Relaxed structures from a DFT study of an adlayer of atomic Si on W(110)

They can include metastable forms and reference structures, such as a clean host or a free molecule. Learned potentials proposed many of the starting structures, and made any amorphous part.

A slab (Si20W64), relaxed in rev-vdW-DF2 with the first 32 atoms held:
84
Lattice="10.9878 0 0 -3.6626 10.3594 0 0 0 22.5" pbc="T T F"
W 0 0 6
W 2.747 0 6
W 5.494 0 6
W 8.241 0 6
W -0.916 2.59 6
W 1.831 2.59 6
W 4.578 2.59 6
W 7.325 2.59 6
W -1.831 5.18 6
W 0.916 5.18 6
W 3.663 5.18 6
W 6.41 5.18 6
W -2.747 7.769 6
W 0 7.769 6
W 2.747 7.769 6
W 5.494 7.769 6
W 0.916 1.295 8.243
W 3.663 1.295 8.243
W 6.41 1.295 8.243
W 9.156 1.295 8.243
W 0 3.885 8.243
W 2.747 3.885 8.243
W 5.494 3.885 8.243
W 8.241 3.885 8.243
W -0.916 6.475 8.243
W 1.831 6.475 8.243
W 4.578 6.475 8.243
W 7.325 6.475 8.243
W -1.831 9.064 8.243
W 0.916 9.064 8.243
W 3.663 9.064 8.243
W 6.41 9.064 8.243
W 0.008 0.018 10.483
W 2.741 0.007 10.472
W 5.502 0.018 10.483
W 8.235 0.007 10.472
W 1.827 2.576 10.493
W 4.579 2.575 10.478
W 7.321 2.576 10.493
W 10.072 2.575 10.478
W -1.823 5.198 10.484
W 0.91 5.187 10.472
W 3.67 5.198 10.484
W 6.404 5.187 10.472
W -0.004 7.756 10.493
W 2.747 7.754 10.478
W 5.49 7.756 10.493
W 8.241 7.754 10.478
W 2.789 3.904 12.645
W 8.283 3.904 12.645
W 0.957 9.084 12.645
W 6.451 9.084 12.645
W 3.639 1.27 12.744
W 9.133 1.27 12.744
W 0.007 3.886 12.652
W 5.501 3.886 12.652
W 1.808 6.45 12.744
W 7.302 6.45 12.744
W -1.825 9.066 12.652
W 3.669 9.066 12.652
W 0.913 1.299 12.807
W 6.407 1.299 12.808
W -0.919 6.478 12.81
W 4.575 6.479 12.81
Si -0.77 2.597 14.73
Si 4.723 2.598 14.73
Si -2.6 7.779 14.731
Si 2.893 7.779 14.731
Si 2.236 2.594 14.813
Si 7.732 2.595 14.813
Si 0.408 7.775 14.813
Si 5.902 7.775 14.813
Si 0.097 5.047 14.907
Si 5.59 5.048 14.907
Si -1.737 10.226 14.907
Si 3.755 10.227 14.907
Si 2.488 5.095 14.953
Si 7.982 5.095 14.953
Si 0.654 10.275 14.954
Si 6.146 10.274 14.954
Si 0.54 1.194 16.322
Si 6.035 1.196 16.323
Si -1.286 6.376 16.322
Si 4.208 6.377 16.322

A slab (Si20W64), relaxed in rev-vdW-DF2 with the first 32 atoms held:
84
Lattice="10.9878 0 0 -3.6626 10.3594 0 0 0 22.5" pbc="T T F"
W 0 0 6
W 2.747 0 6
W 5.494 0 6
W 8.241 0 6
W -0.916 2.59 6
W 1.831 2.59 6
W 4.578 2.59 6
W 7.325 2.59 6
W -1.831 5.18 6
W 0.916 5.18 6
W 3.663 5.18 6
W 6.41 5.18 6
W -2.747 7.769 6
W 0 7.769 6
W 2.747 7.769 6
W 5.494 7.769 6
W 0.916 1.295 8.243
W 3.663 1.295 8.243
W 6.41 1.295 8.243
W 9.156 1.295 8.243
W 0 3.885 8.243
W 2.747 3.885 8.243
W 5.494 3.885 8.243
W 8.241 3.885 8.243
W -0.916 6.475 8.243
W 1.831 6.475 8.243
W 4.578 6.475 8.243
W 7.325 6.475 8.243
W -1.831 9.064 8.243
W 0.916 9.064 8.243
W 3.663 9.064 8.243
W 6.41 9.064 8.243
W 4.571 2.582 10.446
W 3.649 5.178 10.445
W 6.394 5.191 10.418
W -2.742 7.779 10.446
W 5.491 7.783 10.445
W 8.251 0.025 10.519
W 10.977 0.02 10.486
W 1.809 2.594 10.486
W 7.327 2.578 10.491
W -1.82 5.182 10.492
W 0.896 5.162 10.52
W 0.017 7.775 10.506
W 2.743 7.772 10.486
W 1.832 10.342 10.506
W -0.907 10.353 10.47
W 10.068 2.592 10.557
W 5.466 3.91 12.616
W 8.163 3.939 12.639
W 7.293 6.492 12.616
W 0.904 1.303 12.671
W 3.673 1.292 12.676
W 6.366 1.317 12.741
W 2.732 3.858 12.671
W -0.952 6.508 12.741
W 1.845 6.459 12.687
W 4.581 6.473 12.666
W -1.825 9.056 12.676
W 3.682 9.056 12.687
W 6.431 9.087 12.671
W 0.915 9.066 12.843
W 9.072 1.352 12.929
W -0.082 3.945 12.929
Si 4.923 2.491 14.711
Si 6.821 4.888 14.692
Si -2.541 7.478 14.713
Si -0.659 10.179 14.736
Si 2.473 2.199 14.813
Si 1.799 4.757 14.831
Si 4.27 4.847 14.779
Si 3.422 7.293 14.83
Si 6.008 7.309 14.778
Si 5.271 9.668 14.83
Si -3.079 9.884 14.814
Si -0.017 1.952 14.936
Si 0.788 7.193 14.869
Si 2.635 9.806 14.869
Si 8.888 3.43 15.029
Si 7.08 1.651 15.22
Si -1.03 5.723 15.222
Si 0.845 9.11 16.255
Si 9.147 1.137 16.35
Si 0.146 3.944 16.351

A slab (Si20W64), relaxed in rev-vdW-DF2 with the first 32 atoms held:
84
Lattice="10.9878 0 0 -3.6626 10.3594 0 0 0 22.5" pbc="T T F"
W 0 0 6
W 2.747 0 6
W 5.494 0 6
W 8.241 0 6
W -0.916 2.59 6
W 1.831 2.59 6
W 4.578 2.59 6
W 7.325 2.59 6
W -1.831 5.18 6
W 0.916 5.18 6
W 3.663 5.18 6
W 6.41 5.18 6
W -2.747 7.769 6
W 0 7.769 6
W 2.747 7.769 6
W 5.494 7.769 6
W 0.916 1.295 8.243
W 3.663 1.295 8.243
W 6.41 1.295 8.243
W 9.156 1.295 8.243
W 0 3.885 8.243
W 2.747 3.885 8.243
W 5.494 3.885 8.243
W 8.241 3.885 8.243
W -0.916 6.475 8.243
W 1.831 6.475 8.243
W 4.578 6.475 8.243
W 7.325 6.475 8.243
W -1.831 9.064 8.243
W 0.916 9.064 8.243
W 3.663 9.064 8.243
W 6.41 9.064 8.243
W 1.827 2.593 10.484
W 4.577 2.59 10.49
W 7.321 2.593 10.484
W 10.07 2.589 10.49
W -1.817 5.175 10.478
W 0.917 5.173 10.471
W 3.677 5.175 10.478
W 6.411 5.173 10.471
W -0.002 7.769 10.49
W 2.742 7.773 10.483
W 5.492 7.769 10.49
W 8.236 7.773 10.483
W -0.901 10.355 10.478
W 1.833 10.353 10.471
W 4.593 10.355 10.478
W 7.326 10.352 10.471
W 0.907 1.26 12.658
W 3.654 1.3 12.704
W 6.401 1.261 12.658
W 9.148 1.3 12.704
W 2.768 3.884 12.708
W 8.262 3.885 12.708
W 1.823 6.441 12.658
W 7.317 6.441 12.657
W -0.924 6.479 12.704
W 4.569 6.48 12.704
W -1.811 9.064 12.707
W 3.683 9.064 12.708
W 0.021 3.909 12.754
W 5.515 3.91 12.755
W 0.937 9.089 12.754
W 6.43 9.089 12.754
Si 1.617 2.669 14.722
Si 7.112 2.668 14.722
Si 2.533 7.848 14.722
Si 8.026 7.849 14.722
Si 4.305 2.821 14.769
Si 9.8 2.819 14.769
Si -0.276 8.002 14.769
Si 5.219 8.001 14.769
Si 1.337 0.135 14.978
Si 6.83 0.136 14.978
Si 4.429 0.254 14.994
Si 9.924 0.254 14.993
Si 2.249 5.314 14.977
Si 7.743 5.317 14.978
Si -0.151 5.434 14.994
Si 5.343 5.434 14.994
Si 3.801 4.426 16.612
Si 9.294 4.425 16.611
Si -0.774 9.607 16.613
Si 4.719 9.607 16.612
